Relaxed crystal structures

InAlSn3N4 (P3m1), relaxed in r2SCAN+rVV10:
{"group": "P3m1", "cell": {"a": 3.343, "c": 15.353}, "sites": [["In", "1a", 0, 0, 0], ["Al", "1b", "1/3", "2/3", 0.177], ["Sn", "1a", 0, 0, 0.367], ["Sn", "1b", "1/3", "2/3", 0.5482], ["Sn", "1b", "1/3", "2/3", 0.8054], ["N", "1a", 0, 0, 0.1415], ["N", "1a", 0, 0, 0.7625], ["N", "1b", "1/3", "2/3", 0.2984], ["N", "1b", "1/3", "2/3", 0.9428]]}

InAlSn3N4 (P3m1), relaxed in r2SCAN+rVV10:
{"group": "P3m1", "cell": {"a": 3.292, "c": 15.371}, "sites": [["In", "1a", 0, 0, 0], ["N", "1b", "1/3", "2/3", 0.0731], ["Al", "1b", "1/3", "2/3", 0.1916], ["N", "1a", 0, 0, 0.2322], ["Sn", "1a", 0, 0, 0.3714], ["Sn", "1b", "1/3", "2/3", 0.5843], ["N", "1b", "1/3", "2/3", 0.7308], ["Sn", "1c", "2/3", "1/3", 0.7927], ["N", "1c", "2/3", "1/3", 0.9199]]}

InAlSn3N4 (P3m1), relaxed in r2SCAN+rVV10:
{"group": "P3m1", "cell": {"a": 3.18, "c": 164.162}, "sites": [["Sn", "1a", 0, 0, 0], ["N", "1a", 0, 0, 0.0136], ["Al", "1b", "1/3", "2/3", 0.0168], ["N", "1b", "1/3", "2/3", 0.0285], ["Al", "1a", 0, 0, 0.0318], ["N", "1a", 0, 0, 0.0434], ["Al", "1b", "1/3", "2/3", 0.0467], ["N", "1b", "1/3", "2/3", 0.0583], ["Al", "1a", 0, 0, 0.0616], ["N", "1a", 0, 0, 0.0732], ["Al", "1b", "1/3", "2/3", 0.0765], ["N", "1b", "1/3", "2/3", 0.0881], ["Al", "1a", 0, 0, 0.0914], ["N", "1a", 0, 0, 0.103], ["Al", "1b", "1/3", "2/3", 0.1063], ["N", "1b", "1/3", "2/3", 0.118], ["Al", "1a", 0, 0, 0.1213], ["Sn", "1a", 0, 0, 0.1382], ["Sn", "1a", 0, 0, 0.1564], ["In", "1a", 0, 0, 0.1748], ["Sn", "1a", 0, 0, 0.1931], ["Sn", "1a", 0, 0, 0.2116], ["Sn", "1a", 0, 0, 0.23], ["In", "1a", 0, 0, 0.2485], ["Sn", "1a", 0, 0, 0.267], ["Sn", "1a", 0, 0, 0.2854], ["Sn", "1a", 0, 0, 0.3038], ["In", "1a", 0, 0, 0.3223], ["Sn", "1a", 0, 0, 0.3407], ["Sn", "1a", 0, 0, 0.3592], ["Sn", "1a", 0, 0, 0.3776], ["In", "1a", 0, 0, 0.3961], ["Sn", "1a", 0, 0, 0.4146], ["Sn", "1a", 0, 0, 0.433], ["Sn", "1a", 0, 0, 0.4514], ["In", "1a", 0, 0, 0.4698], ["Sn", "1a", 0, 0, 0.4883], ["Sn", "1a", 0, 0, 0.5067], ["Sn", "1a", 0, 0, 0.5251], ["In", "1a", 0, 0, 0.5436], ["Sn", "1a", 0, 0, 0.5621], ["Sn", "1a", 0, 0, 0.5805], ["Sn", "1a", 0, 0, 0.5989], ["In", "1a", 0, 0, 0.6173], ["Sn", "1a", 0, 0, 0.6357], ["Sn", "1a", 0, 0, 0.6539], ["Sn", "1a", 0, 0, 0.6725], ["In", "1a", 0, 0, 0.6908], ["N", "1b", "1/3", "2/3", 0.7121], ["N", "1b", "1/3", "2/3", 0.7188], ["N", "1c", "2/3", "1/3", 0.7359], ["N", "1c", "2/3", "1/3", 0.7426], ["N", "1b", "1/3", "2/3", 0.7599], ["N", "1b", "1/3", "2/3", 0.7665], ["N", "1c", "2/3", "1/3", 0.7838], ["N", "1c", "2/3", "1/3", 0.7904], ["N", "1b", "1/3", "2/3", 0.8077], ["N", "1b", "1/3", "2/3", 0.8144], ["N", "1c", "2/3", "1/3", 0.8316], ["N", "1c", "2/3", "1/3", 0.8383], ["N", "1b", "1/3", "2/3", 0.8555], ["N", "1b", "1/3", "2/3", 0.8622], ["N", "1c", "2/3", "1/3", 0.8795], ["N", "1c", "2/3", "1/3", 0.8861], ["N", "1b", "1/3", "2/3", 0.9034], ["N", "1b", "1/3", "2/3", 0.9101], ["N", "1c", "2/3", "1/3", 0.9274], ["N", "1c", "2/3", "1/3", 0.934], ["N", "1b", "1/3", "2/3", 0.9513], ["N", "1b", "1/3", "2/3", 0.958], ["N", "1c", "2/3", "1/3", 0.9751], ["N", "1c", "2/3", "1/3", 0.9818]]}

InAlSn3N4 (P3m1), relaxed in r2SCAN+rVV10:
{"group": "P3m1", "cell": {"a": 3.183, "c": 160.874}, "sites": [["Sn", "1a", 0, 0, 0], ["N", "1a", 0, 0, 0.0137], ["Al", "1b", "1/3", "2/3", 0.0172], ["N", "1b", "1/3", "2/3", 0.0289], ["Al", "1a", 0, 0, 0.0325], ["N", "1a", 0, 0, 0.0443], ["Al", "1b", "1/3", "2/3", 0.0479], ["N", "1b", "1/3", "2/3", 0.0596], ["Al", "1a", 0, 0, 0.0632], ["N", "1a", 0, 0, 0.0749], ["Al", "1b", "1/3", "2/3", 0.0785], ["N", "1b", "1/3", "2/3", 0.0902], ["Al", "1a", 0, 0, 0.0938], ["N", "1a", 0, 0, 0.1056], ["Al", "1b", "1/3", "2/3", 0.1092], ["N", "1b", "1/3", "2/3", 0.1209], ["Al", "1a", 0, 0, 0.1244], ["N", "1a", 0, 0, 0.1361], ["Sn", "1b", "1/3", "2/3", 0.1427], ["N", "1c", "2/3", "1/3", 0.1501], ["Sn", "1c", "2/3", "1/3", 0.1626], ["In", "1c", "2/3", "1/3", 0.1818], ["Sn", "1c", "2/3", "1/3", 0.2006], ["Sn", "1c", "2/3", "1/3", 0.2195], ["Sn", "1c", "2/3", "1/3", 0.2383], ["In", "1c", "2/3", "1/3", 0.2572], ["Sn", "1c", "2/3", "1/3", 0.276], ["Sn", "1c", "2/3", "1/3", 0.2948], ["Sn", "1c", "2/3", "1/3", 0.3136], ["In", "1c", "2/3", "1/3", 0.3324], ["Sn", "1c", "2/3", "1/3", 0.3513], ["Sn", "1c", "2/3", "1/3", 0.3701], ["Sn", "1c", "2/3", "1/3", 0.3889], ["In", "1c", "2/3", "1/3", 0.4077], ["Sn", "1c", "2/3", "1/3", 0.4266], ["Sn", "1c", "2/3", "1/3", 0.4454], ["Sn", "1c", "2/3", "1/3", 0.4642], ["In", "1c", "2/3", "1/3", 0.483], ["Sn", "1c", "2/3", "1/3", 0.5019], ["Sn", "1c", "2/3", "1/3", 0.5207], ["Sn", "1c", "2/3", "1/3", 0.5395], ["In", "1c", "2/3", "1/3", 0.5583], ["Sn", "1c", "2/3", "1/3", 0.5772], ["Sn", "1c", "2/3", "1/3", 0.596], ["Sn", "1c", "2/3", "1/3", 0.6148], ["In", "1c", "2/3", "1/3", 0.6336], ["Sn", "1c", "2/3", "1/3", 0.6524], ["Sn", "1c", "2/3", "1/3", 0.671], ["Sn", "1c", "2/3", "1/3", 0.6899], ["In", "1c", "2/3", "1/3", 0.7086], ["N", "1b", "1/3", "2/3", 0.7304], ["N", "1b", "1/3", "2/3", 0.7372], ["N", "1a", 0, 0, 0.7548], ["N", "1a", 0, 0, 0.7616], ["N", "1b", "1/3", "2/3", 0.7792], ["N", "1b", "1/3", "2/3", 0.786], ["N", "1a", 0, 0, 0.8036], ["N", "1a", 0, 0, 0.8104], ["N", "1b", "1/3", "2/3", 0.828], ["N", "1b", "1/3", "2/3", 0.8348], ["N", "1a", 0, 0, 0.8524], ["N", "1a", 0, 0, 0.8592], ["N", "1b", "1/3", "2/3", 0.8769], ["N", "1b", "1/3", "2/3", 0.8837], ["N", "1a", 0, 0, 0.9013], ["N", "1a", 0, 0, 0.9081], ["N", "1b", "1/3", "2/3", 0.9257], ["N", "1b", "1/3", "2/3", 0.9325], ["N", "1a", 0, 0, 0.9501], ["N", "1a", 0, 0, 0.9569], ["N", "1b", "1/3", "2/3", 0.9744], ["N", "1b", "1/3", "2/3", 0.9812]]}

InAlSn3N4 (P3m1), relaxed in r2SCAN+rVV10:
{"group": "P3m1", "cell": {"a": 3.317, "c": 139.646}, "sites": [["Sn", "1a", 0, 0, 0], ["N", "1a", 0, 0, 0.0152], ["In", "1b", "1/3", "2/3", 0.0216], ["N", "1b", "1/3", "2/3", 0.0367], ["In", "1a", 0, 0, 0.043], ["N", "1a", 0, 0, 0.0582], ["In", "1b", "1/3", "2/3", 0.0644], ["N", "1b", "1/3", "2/3", 0.0796], ["In", "1a", 0, 0, 0.0859], ["N", "1a", 0, 0, 0.1011], ["In", "1b", "1/3", "2/3", 0.1073], ["N", "1b", "1/3", "2/3", 0.1225], ["In", "1a", 0, 0, 0.1287], ["N", "1a", 0, 0, 0.144], ["In", "1b", "1/3", "2/3", 0.1501], ["N", "1b", "1/3", "2/3", 0.1655], ["In", "1a", 0, 0, 0.1716], ["N", "1a", 0, 0, 0.1873], ["Al", "1b", "1/3", "2/3", 0.191], ["N", "1b", "1/3", "2/3", 0.2045], ["Al", "1a", 0, 0, 0.2083], ["N", "1a", 0, 0, 0.2218], ["Al", "1b", "1/3", "2/3", 0.2255], ["N", "1b", "1/3", "2/3", 0.239], ["Al", "1a", 0, 0, 0.2428], ["N", "1a", 0, 0, 0.2562], ["Al", "1b", "1/3", "2/3", 0.26], ["N", "1b", "1/3", "2/3", 0.2735], ["Al", "1a", 0, 0, 0.2772], ["N", "1a", 0, 0, 0.2907], ["Al", "1b", "1/3", "2/3", 0.2945], ["N", "1b", "1/3", "2/3", 0.308], ["Al", "1a", 0, 0, 0.3117], ["N", "1a", 0, 0, 0.3251], ["Sn", "1b", "1/3", "2/3", 0.3323], ["N", "1c", "2/3", "1/3", 0.3407], ["Sn", "1c", "2/3", "1/3", 0.3552], ["Sn", "1c", "2/3", "1/3", 0.3777], ["Sn", "1a", 0, 0, 0.3974], ["Sn", "1b", "1/3", "2/3", 0.4174], ["Sn", "1c", "2/3", "1/3", 0.4375], ["Sn", "1a", 0, 0, 0.4573], ["Sn", "1b", "1/3", "2/3", 0.4775], ["Sn", "1c", "2/3", "1/3", 0.4974], ["Sn", "1a", 0, 0, 0.5175], ["Sn", "1b", "1/3", "2/3", 0.5374], ["Sn", "1c", "2/3", "1/3", 0.5575], ["Sn", "1a", 0, 0, 0.5775], ["Sn", "1b", "1/3", "2/3", 0.5975], ["Sn", "1c", "2/3", "1/3", 0.6176], ["Sn", "1a", 0, 0, 0.6375], ["Sn", "1b", "1/3", "2/3", 0.6576], ["Sn", "1c", "2/3", "1/3", 0.6774], ["Sn", "1a", 0, 0, 0.6977], ["Sn", "1b", "1/3", "2/3", 0.7175], ["Sn", "1c", "2/3", "1/3", 0.7374], ["Sn", "1a", 0, 0, 0.758], ["Sn", "1b", "1/3", "2/3", 0.7768], ["N", "1c", "2/3", "1/3", 0.8019], ["N", "1c", "2/3", "1/3", 0.8097], ["N", "1b", "1/3", "2/3", 0.8297], ["N", "1b", "1/3", "2/3", 0.8375], ["N", "1c", "2/3", "1/3", 0.8576], ["N", "1c", "2/3", "1/3", 0.8654], ["N", "1b", "1/3", "2/3", 0.8855], ["N", "1b", "1/3", "2/3", 0.8934], ["N", "1c", "2/3", "1/3", 0.9135], ["N", "1c", "2/3", "1/3", 0.9213], ["N", "1b", "1/3", "2/3", 0.9414], ["N", "1b", "1/3", "2/3", 0.9492], ["N", "1c", "2/3", "1/3", 0.9692], ["N", "1c", "2/3", "1/3", 0.977]]}

InAlSn3N4 (R3m), relaxed in r2SCAN+rVV10:
{"group": "R3m", "cell": {"a": 3.278, "c": 45.678}, "sites": [["Sn", "3a", 0, 0, 0], ["N", "3a", 0, 0, 0.0464], ["In", "3a", 0, 0, 0.4], ["N", "3a", 0, 0, 0.4469], ["Al", "3a", 0, 0, 0.1266], ["N", "3a", 0, 0, 0.1667], ["Sn", "3a", 0, 0, 0.5234], ["N", "3a", 0, 0, 0.8817], ["Sn", "3a", 0, 0, 0.9264]]}

InAlSn3N4 (Pm), relaxed in r2SCAN+rVV10:
{"group": "Pm", "cell": {"a": 5.505, "b": 3.19, "c": 81.791, "beta": 91.2}, "sites": [["Sn", "1a", 0, 0, 0], ["Sn", "1b", 0.5018, 0.5, -0.0004], ["N", "1a", 0.0093, 0, 0.0267], ["N", "1b", 0.5094, 0.5, 0.0265], ["Al", "1a", 0.3456, 0, 0.0337], ["Al", "1b", 0.8452, 0.5, 0.0337], ["N", "1a", 0.3528, 0, 0.0566], ["N", "1b", 0.8523, 0.5, 0.0567], ["Al", "1a", 0.021, 0, 0.064], ["Al", "1b", 0.5209, 0.5, 0.064], ["N", "1a", 0.0278, 0, 0.0869], ["N", "1b", 0.5276, 0.5, 0.0869], ["Al", "1a", 0.3638, 0, 0.0943], ["Al", "1b", 0.8639, 0.5, 0.0943], ["N", "1a", 0.3711, 0, 0.1172], ["N", "1b", 0.8711, 0.5, 0.1172], ["Al", "1a", 0.0395, 0, 0.1245], ["Al", "1b", 0.5396, 0.5, 0.1245], ["N", "1a", 0.0461, 0, 0.1472], ["N", "1b", 0.5463, 0.5, 0.1472], ["Sn", "1a", 0.3839, 0, 0.1603], ["Sn", "1b", 0.8839, 0.5, 0.1603], ["N", "1a", 0.7219, 0, 0.1749], ["N", "1b", 0.2221, 0.5, 0.1748], ["Sn", "1a", 0.7298, 0, 0.1996], ["Sn", "1b", 0.23, 0.5, 0.1995], ["In", "1a", 0.7421, 0, 0.2371], ["Sn", "1b", 0.2422, 0.5, 0.2375], ["Sn", "1a", 0.7533, 0, 0.274], ["Sn", "1b", 0.2534, 0.5, 0.274], ["Sn", "1a", 0.765, 0, 0.3111], ["In", "1b", 0.2651, 0.5, 0.3112], ["Sn", "1a", 0.7765, 0, 0.348], ["Sn", "1b", 0.2765, 0.5, 0.3482], ["In", "1a", 0.7874, 0, 0.3848], ["Sn", "1b", 0.2874, 0.5, 0.3848], ["Sn", "1a", 0.7983, 0, 0.4216], ["Sn", "1b", 0.2983, 0.5, 0.4216], ["Sn", "1a", 0.8094, 0, 0.4585], ["In", "1b", 0.3094, 0.5, 0.4584], ["Sn", "1a", 0.8204, 0, 0.4953], ["Sn", "1b", 0.3204, 0.5, 0.4954], ["In", "1a", 0.8315, 0, 0.5323], ["Sn", "1b", 0.3313, 0.5, 0.5321], ["Sn", "1a", 0.8426, 0, 0.5691], ["Sn", "1b", 0.3425, 0.5, 0.5688], ["Sn", "1a", 0.8543, 0, 0.6056], ["In", "1b", 0.3544, 0.5, 0.6058], ["Sn", "1a", 0.8656, 0, 0.6431], ["Sn", "1b", 0.3655, 0.5, 0.6424], ["In", "1a", 0.8798, 0, 0.6799], ["In", "1b", 0.3789, 0.5, 0.6788], ["N", "1a", 0.4203, 0, 0.7205], ["N", "1a", 0.584, 0, 0.7283], ["N", "1b", 1.0688, 0.5, 0.7457], ["N", "1b", 0.9556, 0.5, 0.7566], ["N", "1a", 0.4707, 0, 0.7707], ["N", "1a", 0.5671, 0, 0.7825], ["N", "1b", 1.077, 0.5, 0.7972], ["N", "1b", 0.9707, 0.5, 0.8083], ["N", "1a", 0.473, 0, 0.8237], ["N", "1a", 0.5922, 0, 0.8345], ["N", "1b", 1.0977, 0.5, 0.8498], ["N", "1b", 0.9848, 0.5, 0.8606], ["N", "1a", 0.4935, 0, 0.876], ["N", "1a", 0.6084, 0, 0.8871], ["N", "1b", 1.1074, 0.5, 0.9018], ["N", "1b", 1.0231, 0.5, 0.9137], ["N", "1a", 0.5161, 0, 0.9276], ["N", "1a", 0.6376, 0, 0.9383], ["N", "1b", 1.1711, 0.5, 0.9558], ["N", "1b", 1.0047, 0.5, 0.963]]}

Al2Sn3N4 (R3m), relaxed in r2SCAN+rVV10:
{"group": "R3m", "cell": {"a": 3.19, "c": 44.144}, "sites": [["Sn", "3a", 0, 0, 0], ["N", "3a", 0, 0, 0.0495], ["Al", "3a", 0, 0, 0.3964], ["N", "3a", 0, 0, 0.4386], ["Al", "3a", 0, 0, 0.1193], ["N", "3a", 0, 0, 0.161], ["Sn", "3a", 0, 0, 0.5188], ["N", "3a", 0, 0, 0.8789], ["Sn", "3a", 0, 0, 0.9248]]}

InAlN2 (P3m1), no spin, relaxed in r2SCAN+rVV10:
{"group": "P3m1", "cell": {"a": 3.3, "c": 5.446}, "sites": [["N", "1a", 0, 0, 0], ["In", "1b", "1/3", "2/3", 0.1591], ["N", "1b", "1/3", "2/3", 0.5587], ["Al", "1a", 0, 0, 0.659]]}

InAlSn3N4 (Pc), relaxed in r2SCAN+rVV10:
{"group": "Pc", "cell": {"a": 15.258, "b": 6.583, "c": 5.672, "beta": 96.69}, "sites": [["Sn", "2a", 0, 0.1288, 0], ["Sn", "2a", 0.0088, 0.6162, 0.0196], ["N", "2a", 0.1405, 0.1443, 0.029], ["N", "2a", 0.1529, 0.6025, 0.0756], ["In", "2a", 0.1947, 0.128, 0.3957], ["Al", "2a", 0.1927, 0.6245, 0.4072], ["N", "2a", 0.3337, 0.1012, 0.4229], ["N", "2a", 0.3155, 0.6481, 0.4633], ["Al", "2a", 0.3731, 0.1228, 0.1184], ["In", "2a", 0.3699, 0.6282, 0.1283], ["N", "2a", 0.4969, 0.1287, 0.1546], ["N", "2a", 0.5068, 0.6225, 0.1617], ["Sn", "2a", 0.5686, 0.1233, 0.5108], ["Sn", "2a", 0.5739, 0.6264, 0.5162], ["N", "2a", 0.6456, 0.1215, 0.8698], ["N", "2a", 0.6485, 0.6282, 0.8716], ["Sn", "2a", 0.7802, 0.123, 0.9094], ["Sn", "2a", 0.7829, 0.6265, 0.9122]]}

InAlN2 (Pna21), no spin, relaxed in r2SCAN+rVV10:
{"group": "Pna2_1", "cell": {"a": 5.702, "b": 6.633, "c": 5.349}, "sites": [["Al", "4a", 0.0761, 0.1256, 0], ["In", "4a", 0.4093, 0.1235, 0.4973], ["N", "4a", 0.3959, 0.147, 0.9032], ["N", "4a", 0.0595, 0.1033, 0.3516]]}

InAlSn3N4 (Pm), relaxed in r2SCAN+rVV10:
{"group": "Pm", "cell": {"a": 5.693, "b": 3.264, "c": 72.175, "beta": 91.55}, "sites": [["Sn", "1a", 0.99, 0, 0.0021], ["Sn", "1b", 0.5016, 0.5, -0.0003], ["N", "1a", 0.981, 0, 0.0324], ["N", "1b", 0.5313, 0.5, 0.0295], ["In", "1a", 0.3466, 0, 0.041], ["Al", "1b", 0.8351, 0.5, 0.0402], ["N", "1a", 0.372, 0, 0.0707], ["N", "1b", 0.8175, 0.5, 0.0662], ["In", "1a", 0.0081, 0, 0.0782], ["Al", "1b", 0.5261, 0.5, 0.0779], ["N", "1a", 1.0098, 0, 0.108], ["N", "1b", 0.5635, 0.5, 0.1038], ["In", "1a", 0.3789, 0, 0.1156], ["Al", "1b", 0.8623, 0.5, 0.1155], ["N", "1a", 0.3998, 0, 0.1454], ["N", "1b", 0.8439, 0.5, 0.1413], ["In", "1a", 0.0363, 0, 0.1531], ["Al", "1b", 0.5524, 0.5, 0.1529], ["N", "1a", 1.0353, 0, 0.1829], ["N", "1b", 0.5883, 0.5, 0.1788], ["In", "1a", 0.4039, 0, 0.1906], ["Al", "1b", 0.8879, 0.5, 0.1904], ["N", "1a", 0.4251, 0, 0.2204], ["N", "1b", 0.8701, 0.5, 0.2162], ["In", "1a", 0.0618, 0, 0.2281], ["Al", "1b", 0.5782, 0.5, 0.2278], ["N", "1a", 1.0616, 0, 0.258], ["N", "1b", 0.6148, 0.5, 0.2536], ["In", "1a", 0.432, 0, 0.2654], ["Al", "1b", 0.9124, 0.5, 0.2654], ["N", "1a", 0.4532, 0, 0.2952], ["N", "1b", 0.891, 0.5, 0.2913], ["In", "1a", 0.0898, 0, 0.3022], ["Al", "1b", 0.5999, 0.5, 0.3032], ["N", "1a", 0.1082, 0, 0.3313], ["N", "1b", 0.6135, 0.5, 0.3294], ["Sn", "1a", 0.4506, 0, 0.3442], ["Sn", "1b", 0.9469, 0.5, 0.3452], ["N", "1a", 0.784, 0, 0.361], ["N", "1b", 0.2913, 0.5, 0.3608], ["Sn", "1a", 0.7973, 0, 0.3891], ["Sn", "1b", 0.2996, 0.5, 0.3888], ["Sn", "1a", 0.8118, 0, 0.4323], ["Sn", "1b", 0.3115, 0.5, 0.4321], ["Sn", "1a", 0.8265, 0, 0.4738], ["Sn", "1b", 0.3269, 0.5, 0.4737], ["Sn", "1a", 0.8409, 0, 0.5159], ["Sn", "1b", 0.3409, 0.5, 0.5158], ["Sn", "1a", 0.856, 0, 0.5572], ["Sn", "1b", 0.3559, 0.5, 0.5571], ["Sn", "1a", 0.8699, 0, 0.5991], ["Sn", "1b", 0.37, 0.5, 0.5989], ["Sn", "1a", 0.8846, 0, 0.6412], ["Sn", "1b", 0.3843, 0.5, 0.6408], ["Sn", "1a", 0.8992, 0, 0.6826], ["Sn", "1b", 0.3993, 0.5, 0.6822], ["Sn", "1a", 0.9124, 0, 0.7245], ["Sn", "1b", 0.4126, 0.5, 0.7234], ["Sn", "1a", 0.9291, 0, 0.766], ["Sn", "1b", 0.4265, 0.5, 0.7643], ["N", "1a", 0.4524, 0, 0.8103], ["N", "1a", 0.6147, 0, 0.8188], ["N", "1b", 1.1011, 0.5, 0.8373], ["N", "1b", 0.9788, 0.5, 0.8487], ["N", "1a", 0.4939, 0, 0.8649], ["N", "1a", 0.6103, 0, 0.8772], ["N", "1b", 1.1147, 0.5, 0.8937], ["N", "1b", 1.0085, 0.5, 0.9061], ["N", "1a", 0.503, 0, 0.9221], ["N", "1a", 0.6337, 0, 0.9335], ["N", "1b", 1.1648, 0.5, 0.9521], ["N", "1b", 1.0014, 0.5, 0.9598]]}

InAlSn3N4 (P1), relaxed in r2SCAN+rVV10:
{"group": "P1", "cell": {"a": 15.317, "b": 6.575, "c": 5.665, "alpha": 90.01, "beta": 97.95, "gamma": 90.06}, "sites": [["Sn", "1a", 0, 0.1288, 0], ["Sn", "1a", 0, 0.868, 0.5003], ["In", "1a", 0.0056, 0.6183, 0.0198], ["Sn", "1a", 0.0091, 0.3853, 0.5239], ["N", "1a", 0.143, 0.1452, 0.0432], ["N", "1a", 0.1429, 0.8546, 0.5432], ["N", "1a", 0.1576, 0.602, 0.0932], ["N", "1a", 0.1568, 0.3988, 0.5933], ["In", "1a", 0.193, 0.1287, 0.4134], ["In", "1a", 0.1911, 0.8697, 0.9137], ["Al", "1a", 0.1928, 0.6241, 0.4218], ["Al", "1a", 0.1925, 0.3779, 0.9262], ["N", "1a", 0.3333, 0.0985, 0.4527], ["N", "1a", 0.334, 0.8898, 0.9554], ["N", "1a", 0.319, 0.6464, 0.4798], ["N", "1a", 0.3187, 0.3573, 0.9949], ["Al", "1a", 0.3748, 0.1204, 0.1538], ["Al", "1a", 0.375, 0.8769, 0.649], ["Sn", "1a", 0.3703, 0.6276, 0.1571], ["In", "1a", 0.3715, 0.3674, 0.6565], ["N", "1a", 0.4969, 0.1273, 0.1939], ["N", "1a", 0.4971, 0.8704, 0.6951], ["N", "1a", 0.5026, 0.6215, 0.2006], ["N", "1a", 0.507, 0.3765, 0.702], ["Sn", "1a", 0.5705, 0.1226, 0.5551], ["Sn", "1a", 0.5706, 0.877, 0.0547], ["Sn", "1a", 0.5752, 0.6255, 0.5635], ["Sn", "1a", 0.5754, 0.3713, 0.0599], ["N", "1a", 0.646, 0.121, 0.9174], ["N", "1a", 0.6444, 0.8754, 0.4166], ["N", "1a", 0.6477, 0.6274, 0.9237], ["N", "1a", 0.6474, 0.3735, 0.4187], ["Sn", "1a", 0.7818, 0.123, 0.9707], ["Sn", "1a", 0.7806, 0.8758, 0.4703], ["Sn", "1a", 0.7842, 0.6264, 0.9742], ["Sn", "1a", 0.7835, 0.3742, 0.4721]]}

InAlSn3N4 (P1), relaxed in r2SCAN:
{"group": "P1", "cell": {"a": 15.393, "b": 6.594, "c": 5.685, "alpha": 90.01, "beta": 97.78, "gamma": 90.07}, "sites": [["Sn", "1a", 0, 0.1288, 0], ["Sn", "1a", 0.0001, 0.8669, 0.5002], ["In", "1a", 0.0058, 0.6176, 0.0205], ["Sn", "1a", 0.0095, 0.3852, 0.5247], ["N", "1a", 0.1426, 0.1449, 0.0418], ["N", "1a", 0.1425, 0.8539, 0.5419], ["N", "1a", 0.1576, 0.6015, 0.0919], ["N", "1a", 0.1564, 0.3984, 0.592], ["In", "1a", 0.1923, 0.128, 0.4114], ["In", "1a", 0.1903, 0.8694, 0.9117], ["Al", "1a", 0.1923, 0.6236, 0.4199], ["Al", "1a", 0.192, 0.3774, 0.9246], ["N", "1a", 0.3321, 0.098, 0.4495], ["N", "1a", 0.3328, 0.8893, 0.9523], ["N", "1a", 0.318, 0.6459, 0.4767], ["N", "1a", 0.3178, 0.3568, 0.9919], ["Al", "1a", 0.3735, 0.1197, 0.1504], ["Al", "1a", 0.3736, 0.8765, 0.6454], ["Sn", "1a", 0.3688, 0.6272, 0.1535], ["In", "1a", 0.3702, 0.3669, 0.6529], ["N", "1a", 0.4951, 0.1266, 0.1896], ["N", "1a", 0.4952, 0.87, 0.6908], ["N", "1a", 0.5007, 0.6211, 0.1961], ["N", "1a", 0.5051, 0.3757, 0.6976], ["Sn", "1a", 0.5684, 0.1221, 0.55], ["Sn", "1a", 0.5685, 0.8765, 0.0496], ["Sn", "1a", 0.5728, 0.6251, 0.5584], ["Sn", "1a", 0.5731, 0.3707, 0.0548], ["N", "1a", 0.6435, 0.1205, 0.9118], ["N", "1a", 0.6419, 0.8748, 0.411], ["N", "1a", 0.645, 0.6269, 0.9178], ["N", "1a", 0.6447, 0.3731, 0.4127], ["Sn", "1a", 0.7788, 0.1223, 0.963], ["Sn", "1a", 0.7776, 0.875, 0.4628], ["Sn", "1a", 0.7809, 0.6258, 0.9666], ["Sn", "1a", 0.7802, 0.3737, 0.4644]]}
